Relaxed surfaces of AgGaS2 (I-42d)

Miller indices refer to the conventional cell with roughly a = 5.7 Å, c = 10.2 Å. A slab's termination, or an adsorbate's site, needn't be the most stable one. Unless it was free, the lattice is the bulk crystal's, which may come from another functional.

A (110) slab (6 Ag, 6 Ga and 12 S atoms), relaxed in r2SCAN+rVV10:
24
Lattice="6.5298 0 0 -1.5566 6.3415 0 0 0 24.7817" pbc="T T F"
S -0.538 5.369 6.737
S 3.558 2.561 7.427
Ag 2.955 0.105 7.793
Ga 5.551 3.541 7.798
Ag -1.38 6.132 8.972
S 0.325 2.38 9.213
Ga 2.487 3.127 9.342
S 2.751 5.383 9.61
S 3.444 2.227 11.218
Ag -0.728 3.173 11.418
S -0.452 5.691 11.417
Ga 1.747 6.308 11.445
Ga -1.518 6.308 13.336
Ag 2.536 3.173 13.364
S 2.813 5.691 13.365
S 0.179 2.227 13.564
S -0.514 5.383 15.171
Ga 5.752 3.127 15.44
S 3.59 2.38 15.569
Ag 1.885 6.132 15.81
Ag 6.22 0.105 16.989
Ga 2.286 3.541 16.984
S 0.293 2.561 17.354
S 2.727 5.369 18.045

A (101) slab (6 Ag, 6 Ga and 12 S atoms), relaxed in r2SCAN+rVV10 with the first 8 atoms held:
24
Lattice="5.6985 0 0 -2.8493 5.8753 0 0 0 28.5374" pbc="T T F"
S 1.425 0.327 12.184
Ga 0 4.494 12.616
S -1.207 2.679 13.239
Ga 0 0.865 13.862
S 1.425 5.032 14.295
Ag 2.849 3.112 15.108
S 1.207 1.298 15.731
Ag 0 5.359 16.354
S 1.513 3.1 7.203
S -1.266 5.333 7.995
Ga 2.529 1.452 8.2
Ga 0.019 3.642 8.78
S 4.408 1.789 9.329
Ag -2.677 5.657 10.053
S 1.176 4.047 10.724
Ag 2.886 2.253 11.291
S -1.442 3.448 17.203
Ga -0.007 1.739 17.609
S 1.648 5.778 18.254
Ga 2.925 4.012 18.997
S 1.523 2.18 19.264
Ag -0.249 5.83 19.843
Ag -0.158 3.111 20.628
S -2.003 4.503 21.036

A (102) slab (12 Ag, 12 Ga and 24 S atoms), relaxed in r2SCAN+rVV10:
48
Lattice="5.6985 0 0 0 15.3459 0 0 0 24.2317" pbc="T T F"
S 4.317 2.063 6.768
S 4.629 5.673 7.015
S 3.879 13.278 7.077
S 4.29 9.294 7.494
Ag 5.233 15.276 7.662
Ga 5.34 3.658 7.756
Ag 5.448 11.623 7.873
Ga 5.436 7.493 8.002
Ag 3.124 1.622 8.938
Ag 3.086 5.362 9.007
Ga 2.941 13.241 9.06
S 1.617 7.472 9.151
S 1.284 3.564 9.269
Ga 2.892 9.421 9.284
S 1.677 11.298 9.322
S 1.459 15.017 9.287
S 4.239 13.257 10.985
S 4.507 1.53 11.12
Ag 0.076 7.296 11.149
Ga 0.057 14.943 11.075
Ga 0.086 3.395 11.219
S 4.346 5.177 11.23
S 4.099 9.171 11.205
Ag 5.66 11.196 11.204
S 1.497 3.425 13.002
Ga 2.936 5.207 13.012
Ag 2.811 12.752 13.027
S 1.25 14.777 13.027
Ag 2.926 1.306 13.082
S 1.657 7.072 13.112
Ga 2.906 9.005 13.157
S 1.39 10.691 13.247
S 4.308 8.931 14.945
S 4.526 12.65 14.909
Ga 0.043 14.527 14.948
S 4.133 5.037 14.963
S 4.467 1.13 15.081
Ag 0.237 3.24 15.225
Ga 0.091 10.707 15.172
Ag 0.275 6.98 15.294
Ga 2.587 1.109 16.23
Ag 2.599 12.325 16.359
Ga 2.491 4.944 16.476
Ag 2.384 8.672 16.57
S 1.441 14.654 16.738
S 1.78 2.929 17.216
S 1.03 10.67 17.155
S 1.468 6.539 17.463

A (211) slab (10 Ag, 10 Ga and 20 S atoms), relaxed in r2SCAN+rVV10 with the first 15 atoms held:
40
Lattice="6.5298 0 0 -0.93 10.3305 0 0 0 27.5062" pbc="T T F"
Ag 4.821 5.053 11.529
S 2.472 5.835 12.027
Ag 4.043 1.348 12.147
S 1.694 2.249 12.362
Ga 2.335 7.973 12.765
S 0.176 8.651 12.886
Ga 1.557 4.267 13.384
S 5.927 4.826 13.788
Ag 0.778 0.562 14.002
S 4.959 1.343 14.5
Ag 5.6 7.187 14.621
S 3.251 8.089 14.835
Ga 4.821 3.482 15.239
S 2.662 4.16 15.359
Ga 3.113 10.107 15.857
S 3.934 0.967 6.996
Ag 5.967 0.199 7.905
Ga 3.695 2.387 8.64
S 1.737 3.445 8.756
Ag 2.536 9.918 9.106
S 5.469 6.723 9.609
S 0.075 10.234 9.635
Ag 0.998 5.553 10.045
Ga 0.739 2.095 10.287
S 5.086 2.82 10.349
Ga 5.616 8.494 10.882
S 3.482 9.291 11.309
S 1.884 0.44 16.297
Ag 2.558 6.375 16.612
S 0.098 7.099 16.966
Ga -0.41 9.219 17.124
S 5.87 3.632 17.245
Ag 1.783 2.805 17.436
S 4.152 9.895 17.873
Ag 4.521 1.987 18.514
Ga 5.597 5.571 18.475
S 3.517 6.302 18.911
Ga 2.176 4.631 19.598
S 2.538 2.497 19.805
S 0.262 5.458 20.33

A (001) slab (6 Ag, 6 Ga and 12 S atoms), relaxed in r2SCAN+rVV10:
24
Lattice="5.6985 0 0 0 5.6985 0 0 0 29.8146" pbc="T T F"
S 3.58 4.061 6.847
Ag 5.523 3.643 8.183
Ga 3.226 5.225 8.587
S 4.407 1.198 9.547
S 1.46 4.424 9.795
Ga 0.03 0.048 11.012
Ag 2.963 2.672 10.967
S 1.228 1.443 12.34
S 4.48 4.288 12.266
Ag 2.911 0.021 13.619
Ga 0.01 2.906 13.598
S 4.274 1.708 14.907
S 1.425 4.119 14.907
Ag 5.637 0.021 16.196
Ga 2.839 2.906 16.216
S 1.622 1.443 17.475
S 4.068 4.288 17.548
Ga 2.819 0.048 18.802
Ag 5.585 2.672 18.848
S 1.389 4.424 20.02
S 4.141 1.198 20.268
Ga 5.321 5.225 21.228
Ag 3.025 3.643 21.632
S 4.968 4.061 22.968

A (110) slab (10 Ag, 10 Ga and 20 S atoms), relaxed in r2SCAN+rVV10 with the first 16 atoms held:
40
Lattice="6.5298 0 0 -1.5566 6.3415 0 0 0 32.8406" pbc="T T F"
S 2.814 5.67 13.244
Ga 0 0 13.398
Ag 2.487 3.171 13.398
S 0.137 2.257 13.552
S -0.641 5.428 15.259
Ag 3.265 0 15.413
Ga -0.778 3.171 15.413
S 3.592 2.499 15.567
S 0.328 2.499 17.274
Ag 0 0 17.428
Ga 2.487 3.171 17.428
S 2.624 5.428 17.582
S 3.402 2.257 19.288
Ga 3.265 0 19.442
Ag -0.778 3.171 19.442
S -0.451 5.67 19.596
S -0.625 5.397 6.735
S 3.509 2.579 7.408
Ag 2.879 0.132 7.746
Ga 5.499 3.558 7.788
Ag -1.406 6.148 9.009
S 0.282 2.406 9.204
Ga 2.443 3.161 9.32
S 2.698 5.422 9.545
S 3.397 2.276 11.205
Ga 3.27 0.014 11.379
Ag -0.775 3.22 11.394
S -0.478 5.729 11.464
Ag 2.49 3.22 21.446
S 2.787 5.729 21.377
Ga 0.006 0.014 21.461
S 0.132 2.276 21.636
S -0.566 5.422 23.295
Ga 5.708 3.161 23.521
S 3.547 2.406 23.636
Ag 1.859 6.148 23.832
Ag 6.144 0.132 25.095
Ga 2.234 3.558 25.052
S 0.245 2.579 25.432
S 2.639 5.397 26.106
